Zr2Nb2Pd (I4/mmm)

The starting structure is a guess, made by putting other elements into another crystal's structure, and relaxing or resizing it with learned potentials.

We optimised the atoms and lattice with plane-wave r2SCAN in VASP, keeping the symmetry. For comparison we relaxed it with PBEsol (Quantum ESPRESSO) and the machine-learned potential MACE-MPA-0.

Computing times, on virtual CPUs of a shared Intel Xeon server
Method | k-points | One run
r2SCAN (VASP) | 10×10×10 | not given
PBEsol (Quantum ESPRESSO) | 10×10×10 | 55 s on 6 CPUs
MACE-MPA-0 | n/a | under 1 s on 1 CPU
One run is the wall time to compute the 5-atom cell from scratch, at fixed geometry with those k-points, plus any analysis of its bands, orbitals and charges, which differs between methods.

The density of states is a broadened average over interpolated bands, and can be 20% or more from the value at the Fermi level itself.

The crystal is tetragonal (I4/mmm). Its primitive cell in extended XYZ format, in Å:
5
Lattice="0 -3.3674 0 -3.3674 0 0 1.6837 -1.6837 -8.3968" pbc="T T T"
Zr -1.684 -1.684 -1.675
Zr 0 -3.367 -6.722
Nb -1.684 -1.684 -4.951
Nb 0 -3.367 -3.446
Pd 0 0 0

Property | r2SCAN | PBEsol | MACE-MPA-0
Formation energy (eV/atom) | −0.314 | −0.314 | −0.316
Volume per atom (Å³) | 19.04 | 18.47 | 19.28
Bulk modulus (GPa) | n/a | n/a | 132
Density of states at E_F (states/eV per atom) | 0.90 | 0.93 | n/a
Highest phonon at Γ (cm⁻¹) | n/a | 235 | 198

It has no band gap in r2SCAN, and the states at the Fermi level are mainly Nb d and Zr d.

At 0 K, PBEsol finds no imaginary vibration at the zone centre.